Relaxed point defects in Ta2O5 (I41/amd)

Each is one defect in a periodic cell, named by the atoms that it adds and removes. Nearby atoms may have rearranged, and its site needn't be the most stable one. Unless it was free, the lattice is the bulk crystal's, which may come from another functional.

Ta in place of one O atom (O89Ta37, charge +4, atomic moments summing to 0.7 μB), loosely relaxed in r2SCAN:
126
Lattice="11.5537 0 0 0 11.5537 0 5.7769 5.7769 13.0221" pbc="T T T"
O 3.931 7.684 0.001
Ta 10.487 9.691 0.619
O 9.797 11.409 1.425
O 1.925 11.616 1.615
O 9.727 8.07 1.698
Ta 3.912 3.846 1.883
Ta 7.769 3.843 1.88
Ta 11.606 3.84 1.885
O 9.664 3.881 1.92
O 2.01 7.747 1.857
Ta 3.992 7.721 1.888
Ta 7.775 7.714 1.901
O 5.878 7.821 1.896
Ta 3.895 11.566 1.87
O 5.822 11.593 1.887
Ta 7.681 11.579 1.866
O 1.963 3.883 1.95
O 5.828 3.858 1.958
Ta 11.759 7.622 2.029
Ta 11.718 11.587 2.16
O 3.866 1.921 2.39
O 7.832 1.91 2.385
O 11.502 1.952 2.417
O 3.924 5.802 2.375
O 7.81 5.818 2.377
O 11.508 5.751 2.42
O 3.864 9.661 2.372
O 7.772 9.684 2.394
O 11.548 9.588 2.478
O 3.887 7.733 4.043
O 7.774 7.733 4.036
O 3.835 11.558 4.025
O 7.795 11.567 4.027
O 3.883 3.849 4.08
O 11.584 3.84 4.12
O 7.726 3.851 4.076
O 11.58 7.667 4.107
O 11.576 11.528 4.14
Ta 3.853 5.788 4.548
O 5.803 5.83 4.545
O 13.49 5.811 4.488
O 13.488 9.628 4.528
O 5.804 9.664 4.534
O 5.802 13.409 4.534
O 13.49 13.426 4.531
Ta 7.712 5.785 4.564
O 9.653 5.798 4.566
O 9.665 9.636 4.582
Ta 3.873 9.651 4.602
Ta 7.728 9.658 4.605
O 9.659 13.44 4.611
Ta 3.868 13.488 4.602
Ta 7.723 13.489 4.62
Ta 11.558 5.726 4.651
Ta 11.575 9.566 4.716
Ta 11.571 13.528 4.693
O 3.804 5.77 6.441
O 11.587 5.746 6.519
O 7.753 5.784 6.462
O 3.86 9.68 6.496
O 7.708 9.653 6.507
O 3.862 13.471 6.502
O 7.696 13.46 6.516
O 11.589 9.568 6.566
O 11.602 13.528 6.556
Ta 3.739 5.795 8.32
Ta 7.744 5.777 8.331
O 3.867 3.869 8.42
O 7.616 3.858 8.415
Ta 11.514 5.78 8.408
O 3.851 7.703 8.375
O 7.623 7.688 8.441
Ta 3.841 9.646 8.399
Ta 7.683 9.632 8.406
O 11.507 11.552 8.413
Ta 3.837 13.502 8.401
Ta 7.679 13.485 8.412
O 11.484 3.846 8.477
O 11.496 7.698 8.464
Ta 11.54 9.633 8.478
O 3.908 11.565 8.49
O 7.569 11.553 8.5
Ta 11.538 13.485 8.463
O 5.742 5.777 8.891
O 9.592 5.771 8.91
O 13.429 5.765 8.882
O 9.586 9.636 8.942
O 13.478 9.637 8.94
O 13.476 13.483 8.946
O 5.751 9.545 8.993
O 5.751 13.541 9.008
O 9.579 13.459 8.954
O 15.347 5.828 10.501
O 7.652 5.698 10.594
O 11.521 5.758 10.581
O 7.645 9.536 10.623
O 15.418 9.534 10.622
O 11.53 9.657 10.623
O 11.532 13.442 10.625
O 15.423 13.548 10.641
O 7.626 13.577 10.664
Ta 5.735 5.843 10.833
Ta 9.618 5.752 11.117
Ta 13.431 5.788 11.092
O 9.545 7.68 11.062
O 13.438 7.703 11.06
Ta 5.764 9.518 11.134
Ta 9.602 9.606 11.127
Ta 13.478 9.628 11.126
O 5.753 11.48 11.111
O 9.468 11.539 11.089
O 13.557 11.55 11.067
Ta 5.748 13.283 11.127
Ta 9.597 13.461 11.131
Ta 13.461 13.475 11.129
O 9.582 15.387 11.082
O 13.514 15.406 11.115
O 5.74 7.558 11.503
O 5.472 15.789 11.862
O 9.745 5.77 12.998
O 13.435 5.8 12.987
O 9.668 9.6 13.018
O 13.492 9.618 13.015
O 5.813 9.681 13.019
O 13.5 13.444 13.02
O 17.285 13.461 13.018

Ta in place of one O atom (O89Ta37, charge +6, atomic moments summing to 0.8 μB), loosely relaxed in r2SCAN:
126
Lattice="11.5537 0 0 0 11.5537 0 5.7769 5.7769 13.0221" pbc="T T T"
O 7.792 3.783 0.005
O 0.082 3.894 0.001
O 8.315 8.18 0.025
Ta 9.94 9.388 0.742
O 9.905 11.391 1.386
O 5.945 7.8 1.637
O 1.892 11.493 1.641
O 2.055 7.733 1.725
Ta 7.706 11.572 1.814
Ta 3.98 3.829 1.877
Ta 7.831 3.777 1.869
Ta 11.675 3.835 1.879
Ta 7.766 7.602 1.947
Ta 4.008 7.698 1.864
O 9.775 7.703 1.925
Ta 3.905 11.538 1.852
O 5.871 11.468 1.901
O 5.888 3.748 1.979
O 2.023 3.788 1.971
O 9.735 3.855 1.97
Ta 11.796 7.575 1.957
O 8.164 9.649 2.151
O 11.454 9.596 2.213
Ta 11.692 11.616 2.211
O 7.781 5.734 2.335
O 3.926 9.619 2.347
O 3.913 1.872 2.374
O 7.911 1.861 2.399
O 11.572 1.93 2.442
O 11.673 5.728 2.407
O 3.981 5.778 2.36
O 7.762 7.733 3.943
O 3.963 7.705 3.998
O 11.708 7.695 4.011
O 3.898 11.522 4.012
O 7.867 11.487 3.989
O 3.948 3.827 4.082
O 7.819 3.808 4.116
O 11.64 11.496 4.123
O 11.627 3.851 4.158
O 2.008 9.605 4.444
O 5.878 5.822 4.506
O 13.557 5.813 4.527
O 9.708 5.881 4.492
O 5.896 9.623 4.45
O 5.883 13.353 4.522
O 13.554 13.379 4.524
Ta 7.788 5.715 4.595
Ta 3.937 5.765 4.559
Ta 11.632 5.752 4.649
Ta 3.967 9.628 4.579
Ta 7.825 9.638 4.646
O 9.754 9.552 4.567
Ta 7.816 13.43 4.619
O 9.748 13.354 4.624
Ta 3.957 13.459 4.583
Ta 11.677 9.542 4.739
Ta 11.666 13.56 4.748
O 3.915 5.809 6.449
O 7.777 5.77 6.474
O 11.568 5.794 6.509
O 7.76 9.649 6.507
O 3.927 9.675 6.475
O 7.764 13.418 6.509
O 3.927 13.465 6.483
O 11.72 9.572 6.564
O 11.718 13.574 6.592
Ta 3.694 5.808 8.326
O 7.514 3.844 8.376
O 15.245 3.875 8.378
Ta 7.631 5.772 8.363
Ta 11.429 5.784 8.408
O 7.483 7.687 8.406
O 11.384 7.731 8.438
O 15.266 7.73 8.396
Ta 7.649 9.631 8.432
Ta 3.808 9.66 8.382
O 11.398 11.574 8.362
Ta 3.825 13.516 8.373
Ta 7.673 13.482 8.398
O 11.388 3.864 8.461
Ta 11.511 9.638 8.493
O 7.475 11.549 8.482
O 3.788 11.584 8.485
Ta 11.524 13.486 8.504
O 9.48 5.789 8.934
O 13.342 5.82 8.872
O 9.531 9.644 8.947
O 5.638 5.729 8.971
O 5.68 9.558 9.007
O 13.427 9.719 8.985
O 5.702 13.538 9.002
O 9.543 13.475 8.96
O 13.449 13.478 9.043
O 15.25 5.824 10.492
O 7.526 5.675 10.642
O 11.419 5.839 10.559
O 7.58 9.539 10.606
O 15.357 9.612 10.639
O 11.48 9.733 10.615
O 11.506 13.463 10.646
O 15.408 13.642 10.623
O 7.57 13.602 10.666
Ta 5.611 5.817 10.965
Ta 9.525 5.8 11.111
Ta 13.342 5.909 11.051
O 9.422 7.716 11.09
O 13.312 7.799 11.073
Ta 5.717 9.495 11.138
Ta 9.565 9.659 11.132
Ta 13.448 9.746 11.139
O 9.349 11.562 11.08
Ta 5.728 13.249 11.093
Ta 9.583 13.501 11.129
Ta 13.487 13.618 11.134
O 9.501 15.416 11.107
O 13.288 15.495 11.077
O 5.705 11.47 11.162
O 13.42 11.676 11.387
O 5.618 7.559 11.534
O 16.781 16.017 12.271
O 9.742 5.806 13.002
O 13.482 5.862 12.957
O 9.719 9.641 13.019
O 9.724 13.441 12.998
O 17.14 13.584 12.991

One O vacancy (O179Ta72, charge +2), loosely relaxed in r2SCAN:
251
Lattice="-9.6281 -1.9256 -13.0221 -1.9256 -9.6281 13.0221 -5.7769 9.6281 13.0221" pbc="T T T"
O -9.63 -1.932 -13.006
Ta -9.628 -1.927 -11.1
O -9.628 -1.926 -8.905
Ta -9.628 -3.831 -8.354
Ta -9.627 -0.022 -8.356
O -9.632 -3.58 -6.408
O -9.624 -0.27 -6.411
O -9.627 -5.86 -4.739
O -9.638 2.008 -4.738
Ta -9.631 -4.1 -4.592
O -5.777 -1.887 -4.561
Ta -5.764 0.044 -4.621
Ta -9.627 0.248 -4.594
O -11.518 -3.772 -4.135
O -7.749 -3.73 -4.141
O -11.509 -0.125 -4.14
O -7.74 -0.078 -4.141
O -9.632 -3.815 -2.501
O -9.626 -0.041 -2.503
O -9.632 -7.724 -2.44
O -5.794 -3.837 -2.423
O -5.791 0.014 -2.423
O -13.473 3.821 -2.409
O -11.49 -5.775 -1.968
O -7.767 -5.761 -1.987
O -11.486 1.909 -1.989
O -7.768 1.92 -1.989
Ta -11.557 -7.708 -1.878
Ta -11.566 -3.854 -1.887
Ta -7.694 -3.842 -1.896
O -11.513 -1.933 -1.904
O -7.742 -1.919 -1.913
O -3.875 -1.921 -1.942
Ta -11.562 -0.009 -1.895
Ta -7.69 0.002 -1.896
Ta -3.845 0.002 -1.896
Ta -11.555 3.846 -1.899
O -11.559 -7.693 0.019
O -7.712 -7.665 -0.005
O -11.553 -3.877 0.001
O -7.707 -3.865 -0.008
O -11.553 0.019 -0.007
O -7.7 0.027 -0.008
O -3.844 -0.002 0
O -11.566 3.814 -0.005
O -7.7 3.827 -0.009
Ta -11.555 -7.71 1.932
O -9.632 -7.718 1.93
Ta -7.704 -7.694 1.902
O -13.478 -3.859 1.912
Ta -11.556 -3.855 1.916
O -9.63 -3.853 1.911
Ta -3.851 -3.855 1.903
Ta -7.704 -3.848 1.903
O -5.778 -3.841 1.907
O -13.48 0.011 1.911
Ta -11.556 0.004 1.905
O -9.629 0.001 1.907
Ta -7.705 0.006 1.904
O -5.776 0.001 1.917
Ta -3.851 -0.003 1.902
O -1.923 -0.001 1.927
Ta -11.556 3.85 1.901
O -5.777 3.843 1.916
O -13.482 3.871 1.936
O -9.631 3.868 1.909
Ta -7.703 3.852 1.898
O -13.485 7.705 1.928
O -11.554 -5.787 2.449
O -7.705 -5.774 2.424
O -11.559 -1.924 2.421
O -7.707 -1.922 2.417
O -3.844 -1.925 2.436
O -11.556 1.931 2.428
O -7.709 1.929 2.424
O -3.842 1.92 2.436
O -11.566 5.781 2.432
O -11.556 -9.636 2.492
O -15.406 5.784 2.497
O -7.701 -7.698 4.086
O -3.855 -3.854 4.089
O -11.553 -3.845 4.087
O -7.699 -3.848 4.084
O -11.553 0.005 4.085
O -7.703 0.001 4.082
O -3.827 -0.005 4.096
O -3.852 3.846 4.09
O -11.55 3.856 4.087
O -7.704 3.852 4.087
O -11.578 7.707 4.094
O -11.553 -7.713 4.151
O -15.403 3.86 4.158
Ta -7.697 -9.62 4.606
O -13.481 -5.776 4.615
Ta -11.551 -5.771 4.628
O -9.625 -5.777 4.609
Ta -7.701 -5.773 4.613
O -5.777 -5.776 4.59
Ta -3.852 -5.779 4.615
O -13.478 -1.928 4.609
Ta -11.554 -1.916 4.614
O -9.627 -1.93 4.598
Ta -7.704 -1.923 4.61
O -5.776 -1.919 4.59
Ta -3.856 -1.933 4.61
Ta -15.407 1.915 4.63
O -13.476 1.922 4.616
Ta -11.556 1.937 4.614
O -9.628 1.918 4.597
Ta -7.706 1.928 4.612
O -5.776 1.921 4.59
Ta -3.856 1.918 4.61
Ta -11.548 5.784 4.607
O -9.628 5.78 4.591
Ta -7.697 5.778 4.612
O -9.632 -9.603 4.685
O -1.921 -1.951 4.687
O -1.921 1.952 4.69
O -13.483 5.749 4.69
O -7.655 -9.604 6.517
O -7.684 -5.772 6.518
O -3.865 -5.779 6.521
O -11.551 -5.677 6.526
O -11.547 -1.866 6.52
O -7.698 -1.917 6.513
O -3.897 -1.949 6.52
O -15.412 1.821 6.529
O -7.7 1.928 6.515
O -3.901 1.896 6.521
O -11.536 1.983 6.522
O -11.505 5.808 6.519
O -7.698 5.777 6.516
Ta -3.847 -5.803 8.413
Ta -7.702 -5.749 8.409
Ta -11.555 -5.574 8.426
O -11.561 -3.755 8.44
O -7.733 -3.838 8.448
Ta -15.405 -2.074 8.418
Ta -3.863 -1.968 8.404
Ta -7.708 -1.911 8.407
Ta -11.557 -1.777 8.415
O -15.403 -0.096 8.446
O -11.589 0.08 8.45
Ta -15.41 1.723 8.43
Ta -7.706 1.932 8.41
Ta -3.862 1.852 8.405
Ta -11.56 2.034 8.413
O -7.704 3.852 8.443
Ta -3.852 5.669 8.416
Ta -7.695 5.772 8.412
Ta -11.543 5.851 8.403
O -7.782 -7.684 8.464
O -3.82 -7.715 8.452
O -15.379 -3.931 8.454
O -3.771 -3.869 8.471
O -7.7 0.009 8.45
O -3.854 -0.038 8.463
O -3.747 3.788 8.473
O -11.66 3.915 8.468
O -7.704 7.694 8.453
O -5.776 -9.602 8.928
O -13.468 -5.765 8.923
O -5.775 -5.777 8.925
O -1.914 -5.812 8.932
O -9.641 -5.742 8.919
O -5.777 -1.952 8.927
O -13.481 -1.927 8.928
O -9.636 -1.886 8.925
O -13.497 1.917 8.923
O -5.772 1.933 8.931
O -9.64 1.964 8.924
O -5.766 5.737 8.937
O -9.632 5.773 8.928
O -3.848 -9.633 10.611
O -11.553 -5.758 10.573
O -7.707 -5.778 10.606
O -3.844 -5.778 10.615
O -15.402 -1.956 10.603
O -11.558 -1.896 10.596
O -7.705 -1.922 10.606
O -3.837 -1.94 10.603
O -7.703 1.928 10.607
O -3.835 1.911 10.601
O -11.564 1.956 10.605
O -7.699 5.776 10.613
O -5.783 -7.702 11.092
O -1.9 -7.707 11.106
Ta -9.626 -5.773 11.12
Ta -5.776 -5.778 11.131
O -13.458 -3.858 11.101
O -5.774 -3.854 11.09
O -9.652 -3.849 11.09
Ta -13.481 -1.926 11.125
Ta -9.632 -1.92 11.126
Ta -5.783 -1.93 11.127
O -13.494 0.006 11.1
O -9.642 0.008 11.089
O -5.756 -0.005 11.082
Ta -13.483 1.931 11.123
Ta -9.631 1.931 11.13
Ta -5.782 1.92 11.133
O -5.76 3.844 11.116
O -9.645 3.859 11.096
Ta -9.622 5.78 11.127
O -5.76 7.693 11.106
Ta -5.776 5.77 11.154
O -5.77 -5.778 13.025
O -13.484 -1.925 13.023
O -9.635 -1.921 13.021
O -5.78 -1.928 13.021
O -9.628 1.93 13.024
O -5.783 1.909 13.028
O -9.614 5.786 13.022
O -5.781 5.782 13.052
Ta -5.778 -5.778 14.927
Ta -13.48 -1.922 14.924
Ta -9.628 -1.926 14.924
O -7.703 -1.927 14.939
Ta -5.779 -1.929 14.925
O -11.558 1.915 14.938
Ta -9.629 1.924 14.926
O -7.703 1.934 14.945
Ta -5.779 1.924 14.935
O -3.849 -5.793 14.957
O -11.558 -1.924 14.951
O -7.701 5.791 14.963
Ta -5.778 5.782 14.96
O -9.626 -3.852 15.442
O -5.775 -3.856 15.449
O -9.625 0 15.447
O -9.632 3.852 15.446
O -13.492 0.003 15.453
O -5.774 -0.003 15.451
O -5.775 3.859 15.472
O -9.625 -1.926 17.111
O -5.776 -1.932 17.113
O -9.63 1.924 17.113
O -5.774 1.917 17.115
Ta -5.774 -3.862 17.637
O -7.702 -3.85 17.615
O -11.555 -0.006 17.612
Ta -9.624 -0.001 17.634
O -7.701 0.004 17.623
Ta -5.775 -0.012 17.64
O -7.705 3.853 17.628
O -5.799 -3.908 19.546
O -5.782 -0.059 19.547
O -9.63 -0.006 19.539
Ta -9.621 -0.014 21.433
O -7.695 -0.039 21.958
Ta -7.7 -0.007 24.162
